Relaxed surfaces of SrRh3O6 (C2/m)

Miller indices refer to the conventional cell with roughly a = 5.3 Å, b = 9.2 Å, c = 6.0 Å, beta = 107.2°. A slab's termination, or an adsorbate's site, needn't be the most stable one. Unless it was free, the lattice is the bulk crystal's, which may come from another functional.

A (131) slab (30 O, 15 Rh and 5 Sr atoms, net moment 4.8 μB), relaxed in r2SCAN:
50
Lattice="7.3447 0 0 3.4886 8.3526 0 0 0 24.8746" pbc="T T F"
O 2.741 5.516 7.75
O 8.814 8.248 7.711
O 4.007 2.702 7.764
Rh 3.603 0.809 7.977
Rh 2.285 3.602 7.965
Rh 8.331 6.366 7.989
O 1.719 1.612 8.128
O 6.436 7.215 8.11
Sr 3.901 7.701 8.067
O 7.827 4.439 8.156
O 3.437 0.751 9.936
O 2.178 3.52 9.927
O 8.216 6.33 9.944
Rh 1.599 1.589 10.181
Sr 4.687 3.003 10.183
Rh 7.677 4.37 10.172
Rh 6.375 7.157 10.172
O 7.121 2.437 10.402
O 5.846 5.216 10.408
O 4.541 7.997 10.402
O 1.518 1.548 12.224
O 7.565 4.335 12.221
O 6.304 7.112 12.214
Rh 7.017 2.384 12.437
Rh 5.725 5.172 12.441
Sr 8.761 6.561 12.437
Rh 4.453 7.949 12.434
O 6.469 0.434 12.654
O 5.171 3.22 12.65
O 3.874 6.009 12.661
O 6.914 2.332 14.472
O 5.637 5.124 14.473
O 4.332 7.905 14.467
Rh 6.357 0.398 14.703
Sr 2.003 1.765 14.692
Rh 5.09 3.18 14.693
Rh 3.803 5.964 14.703
O 4.511 1.248 14.948
O 3.253 4.017 14.938
O 9.307 6.791 14.931
O 6.207 0.33 16.718
O 4.97 3.157 16.747
Sr 6.277 5.42 16.807
O 3.742 5.906 16.765
Rh 4.404 1.167 16.91
Rh 3.086 3.959 16.898
Rh 9.192 6.755 16.886
O 2.683 2.066 17.111
O 7.437 7.605 17.125
O 8.709 4.874 17.164

A (001) slab (24 O, 12 Rh and 4 Sr atoms), relaxed in r2SCAN:
40
Lattice="5.3139 0 0 0 9.1874 0 0 0 26.7176" pbc="T T F"
Sr 0.878 0 8.076
O 4.396 0 9.498
O 1.778 1.549 9.498
O 1.778 7.639 9.498
O 4.433 3.067 9.562
O 1.786 4.594 9.615
O 4.433 6.121 9.562
Rh 5.306 1.558 10.546
Rh 2.673 3.07 10.517
Rh 0 4.594 10.503
Rh 2.673 6.117 10.517
Rh 5.306 7.63 10.546
Rh 2.649 0 10.558
O 0.884 0 11.531
O 3.543 1.53 11.544
O 0.893 3.07 11.526
O 3.541 4.594 11.521
O 0.893 6.117 11.526
O 3.543 7.657 11.544
Sr 4.448 0 13.362
Sr 1.772 4.594 13.356
O 2.679 0 15.197
O 0.013 1.523 15.191
O 2.676 3.064 15.173
O 0.022 4.594 15.187
O 2.676 6.124 15.173
O 0.013 7.664 15.191
Rh 0.905 0 16.215
Rh 3.547 1.523 16.2
Rh 0.914 3.036 16.171
Rh 3.57 4.594 16.159
Rh 0.914 6.152 16.171
Rh 3.547 7.664 16.2
O 4.434 0 17.102
O 1.787 1.527 17.156
O 4.441 3.045 17.22
O 1.824 4.594 17.219
O 4.441 6.142 17.22
O 1.787 7.66 17.156
Sr 0.028 4.594 18.642

A (10-1) slab (30 O, 15 Rh and 5 Sr atoms, net moment 4.7 μB), relaxed in r2SCAN:
50
Lattice="6.6869 0 0 0 9.1874 0 0 0 24.8348" pbc="T T F"
O 5.403 3.081 7.7
O 5.403 6.107 7.7
O 5.442 0 7.753
Rh 6.625 1.539 7.946
Rh 6.625 7.648 7.946
Sr 3.425 4.594 8.045
Rh 6.611 4.594 7.987
O 1.318 3.082 8.094
O 1.318 6.105 8.094
O 1.201 0 8.161
O 0.061 1.537 9.911
O 0.098 4.594 9.937
O 0.061 7.651 9.911
Sr 4.681 0 10.149
Rh 1.385 0 10.165
Rh 1.403 3.051 10.155
Rh 1.403 6.136 10.155
O 2.704 1.523 10.383
O 2.712 4.594 10.387
O 2.704 7.665 10.383
O 1.522 0 12.215
O 1.495 3.07 12.198
O 1.495 6.117 12.198
Rh 2.831 1.543 12.417
Rh 2.831 4.594 12.417
Sr 6.175 4.594 12.417
Rh 2.831 7.645 12.417
O 4.141 0 12.62
O 4.167 3.07 12.637
O 4.167 6.117 12.637
O 2.95 4.594 14.448
O 2.958 1.523 14.452
O 2.958 7.665 14.452
Sr 0.982 0 14.686
Rh 4.277 0 14.669
Rh 4.259 3.051 14.68
Rh 4.259 6.136 14.68
O 5.602 1.537 14.924
O 5.564 4.594 14.898
O 5.602 7.651 14.924
O 4.462 0 16.674
O 4.344 3.082 16.741
O 4.344 6.105 16.741
Sr 2.237 4.594 16.79
Rh 5.738 4.594 16.848
Rh 5.724 1.539 16.888
Rh 5.724 7.648 16.888
O 0.22 0 17.082
O 0.259 3.081 17.135
O 0.259 6.107 17.135

A (13-1) slab (30 O, 15 Rh and 5 Sr atoms, net moment 4.9 μB), relaxed in r2SCAN:
50
Lattice="6.6869 0 0 2.4402 8.161 0 0 0 27.8245" pbc="T T F"
O 6.53 2.504 7.761
O 5.402 5.386 7.825
O 3.659 7.933 7.752
Rh 6.825 0.95 8.782
Rh 5.398 3.645 8.779
Rh 3.985 6.358 8.773
Sr 7.257 6.337 9.138
O 5.359 1.899 9.927
O 3.97 4.614 9.916
O 2.553 7.366 9.934
O 6.598 4.246 10.229
O 5.16 7.001 10.233
O 1.336 1.544 10.251
Sr 3.383 2.595 11.397
Rh 6.685 2.57 11.371
Rh 5.26 5.307 11.377
Rh 3.851 8.028 11.373
O 6.789 0.904 12.518
O 5.371 3.628 12.503
O 3.948 6.352 12.516
O 2.722 0.553 12.773
O 1.327 3.256 12.754
O 6.597 5.996 12.758
Rh 1.41 1.594 13.925
Rh 6.693 4.305 13.899
Rh 5.271 7.03 13.912
Sr 8.615 7.03 13.912
O 6.775 2.643 15.07
O 5.38 5.346 15.052
O 3.946 8.064 15.067
O 2.731 2.271 15.321
O 8.001 4.995 15.306
O 6.595 7.708 15.309
Rh 2.842 0.592 16.447
Sr 4.719 3.303 16.428
Rh 1.418 3.329 16.453
Rh 6.692 6.031 16.451
O 1.505 1.653 17.595
O 6.767 4.355 17.574
O 5.383 7.058 17.592
O 4.132 1.284 17.908
O 2.744 4 17.897
O 7.989 6.693 17.89
Sr 3.285 7.723 18.686
Rh 2.704 2.254 19.046
Rh 7.964 4.949 19.042
Rh 6.558 7.702 19.052
O 2.701 0.513 20
O 1.573 3.395 20.064
O 6.884 6.126 20.072

A (100) slab (30 O, 15 Rh and 5 Sr atoms, net moment 4.9 μB), relaxed in r2SCAN:
50
Lattice="5.9236 0 0 0 9.1874 0 0 0 27.8522" pbc="T T F"
O 4.948 0 7.824
O 5.267 3.068 7.757
O 5.267 6.12 7.757
Rh 5.746 1.552 8.767
Rh 5.74 4.594 8.782
Rh 5.746 7.635 8.767
Sr 2.877 0 9.155
O 0.623 0 9.905
O 0.688 3.086 9.913
O 0.688 6.102 9.913
O 4.433 1.54 10.248
O 4.433 7.647 10.248
O 4.419 4.594 10.253
Rh 5.135 0 11.385
Rh 5.141 3.061 11.377
Sr 2.135 4.594 11.398
Rh 5.141 6.127 11.377
O 5.832 1.526 12.519
O 5.821 4.594 12.51
O 5.832 7.661 12.519
O 3.657 0 12.791
O 3.655 3.071 12.772
O 3.655 6.117 12.772
Sr 1.391 0 13.926
Rh 4.353 1.545 13.926
Rh 4.353 4.594 13.926
Rh 4.353 7.643 13.926
O 5.048 0 15.062
O 5.05 3.071 15.081
O 5.05 6.117 15.081
O 2.873 1.526 15.333
O 2.885 4.594 15.342
O 2.873 7.661 15.333
Rh 3.571 0 16.467
Rh 3.564 3.061 16.475
Sr 0.647 4.594 16.454
Rh 3.564 6.127 16.475
O 4.273 1.54 17.604
O 4.286 4.594 17.599
O 4.273 7.647 17.604
O 2.159 0 17.947
O 2.094 3.086 17.939
O 2.094 6.102 17.939
Sr 5.828 0 18.698
Rh 2.96 1.552 19.085
Rh 2.965 4.594 19.07
Rh 2.96 7.635 19.085
O 3.757 0 20.028
O 3.438 3.068 20.096
O 3.438 6.12 20.096

A (101) slab (42 O, 21 Rh and 7 Sr atoms, net moment 11.8 μB), relaxed in r2SCAN with the first 30 atoms held:
70
Lattice="9.0519 0 0 0 9.1874 0 0 0 28.3723" pbc="T T F"
O 6.906 4.594 12.338
O 6.914 1.525 12.367
O 6.914 7.663 12.367
Rh 4.904 1.545 12.683
Sr 0.378 4.594 12.683
Rh 4.904 4.594 12.683
Rh 4.904 7.642 12.683
O 2.894 1.525 12.998
O 2.903 4.594 13.028
O 2.894 7.663 12.998
O 4.832 0 13.999
O 4.841 3.069 14.028
O 4.841 6.118 14.028
Rh 2.831 0 14.344
Sr 7.357 0 14.344
Rh 2.831 3.048 14.344
Rh 2.831 6.139 14.344
O 0.829 0 14.689
O 0.821 3.069 14.659
O 0.821 6.118 14.659
O 2.767 1.525 15.689
O 2.759 4.594 15.66
O 2.767 7.663 15.689
Rh 0.757 1.545 16.005
Rh 0.757 4.594 16.005
Sr 5.283 4.594 16.005
Rh 0.757 7.642 16.005
O 7.799 1.525 16.32
O 7.799 7.663 16.32
O 7.807 4.594 16.35
Sr 7.717 0 8.191
O 1.487 0 8.799
O 1.903 3.12 9.013
O 1.903 6.068 9.013
Rh 0.739 1.628 9.614
Rh 0.801 4.594 9.628
Rh 0.739 7.559 9.614
O 6.738 1.526 9.661
Sr 3.924 4.594 9.679
O 6.738 7.661 9.661
O 6.542 4.594 9.758
O 8.836 0 10.448
O 8.874 3.105 10.617
O 8.874 6.082 10.617
Rh 6.891 3.065 10.927
Rh 6.891 6.122 10.927
Rh 6.895 0 10.954
Sr 2.58 0 11.168
O 4.913 3.055 11.347
O 4.913 6.132 11.347
O 4.957 0 11.373
O 0.696 0 17.333
O 0.63 3.062 17.268
O 0.63 6.125 17.268
Sr 3.289 0 17.491
Rh 7.72 0 17.667
Rh 7.733 3.056 17.668
Rh 7.733 6.131 17.668
O 5.687 0 18.009
O 5.702 3.088 18.031
O 5.702 6.1 18.031
O 7.646 1.517 18.944
O 7.646 7.67 18.944
O 7.677 4.594 18.953
Rh 5.741 1.544 19.429
Rh 5.741 7.643 19.429
Rh 5.78 4.594 19.451
O 5.501 0 20.507
O 5.574 3.057 20.544
O 5.574 6.131 20.544

A (130) slab (24 O, 12 Rh and 4 Sr atoms, net moment 3.7 μB), relaxed in r2SCAN with the first 16 atoms held:
40
Lattice="5.9236 0 0 2.3564 8.8929 0 0 0 25.3054" pbc="T T F"
O 0.702 0.601 10.922
O 1.464 3.579 10.906
O 2.273 6.523 10.91
Rh 5.924 2.373 11.633
Rh 6.709 5.345 11.646
Rh 7.495 8.294 11.621
O 5.222 4.145 12.345
O 4.46 1.167 12.361
O 6.007 7.116 12.356
Sr 2.176 0.2 12.944
O 0.702 2.176 13.533
O 1.487 5.147 13.544
O 2.249 8.125 13.528
Rh 5.924 3.948 14.243
Rh 5.138 0.998 14.268
Rh 6.709 6.919 14.256
Sr 2.811 0.033 8.203
O 1.505 1.972 8.319
O 3.049 7.92 8.29
O 2.297 4.943 8.371
Rh 6.02 0.786 9.031
Rh 6.825 3.724 9.017
Rh 7.622 6.674 9.019
O 5.239 2.576 9.695
O 6.063 5.508 9.703
O 6.828 8.474 9.724
Sr 3.815 4.523 10.324
O 4.443 2.774 15.008
O 5.233 5.71 14.986
O 6.008 8.691 14.977
Sr 2.906 4.763 15.598
O 5.774 0.81 16.171
O 6.613 3.789 16.167
O 7.392 6.726 16.179
Rh 6.625 8.536 16.849
Rh 5.092 2.567 16.855
Rh 5.835 5.576 16.865
O 4.503 4.318 17.511
O 3.839 1.332 17.579
O 5.406 7.274 17.596

A (13-2) slab (30 O, 15 Rh and 5 Sr atoms, net moment 6.7 μB), relaxed in r2SCAN with the first 17 atoms held:
50
Lattice="7.3447 0 0 1.8901 9.0035 0 0 0 26.399" pbc="T T F"
O 6.611 2.522 11.895
O 7.26 5.505 11.878
O 7.899 8.511 11.887
Sr 3.019 7.983 12.155
O 4.232 1.458 12.432
O 4.881 4.441 12.415
O 5.484 7.455 12.423
Rh 6.074 1.06 13.2
Rh 6.713 4.067 13.209
Rh 7.325 7.057 13.19
O 0.571 0.663 13.967
O 1.209 3.669 13.976
O 1.812 6.683 13.984
Sr 3.674 3.141 14.244
O 6.139 2.613 14.512
O 6.778 5.619 14.521
O 7.427 8.602 14.504
O 2.879 0.172 7.729
O 2.993 3.275 7.809
O 3.622 6.285 7.79
Sr 6.986 8.69 8.142
Rh 3.405 4.769 8.916
Rh 2.856 1.757 8.956
Rh 4.118 7.709 8.95
O 4.656 1.373 9.765
O 5.454 4.325 9.804
O 5.917 7.353 9.775
O 2.304 0.272 10.308
O 2.933 3.328 10.327
Sr 7.913 3.821 10.343
O 3.529 6.272 10.333
Rh 4.778 2.919 11.092
Rh 5.398 5.882 11.098
Rh 6.031 8.912 11.128
Rh 0.639 2.216 15.296
Rh 1.284 5.216 15.292
Rh 1.931 8.229 15.292
O 2.493 1.851 16.123
O 3.118 4.816 16.129
Sr 6.138 7.323 16.081
O 3.77 7.825 16.128
O 7.448 0.76 16.564
O 8.059 3.771 16.567
O 8.669 6.789 16.582
Rh 1.812 0.425 17.481
Rh 2.409 3.413 17.486
Rh 3.049 6.4 17.495
O 2.015 1.928 18.603
O 2.638 4.934 18.605
O 3.338 7.925 18.591
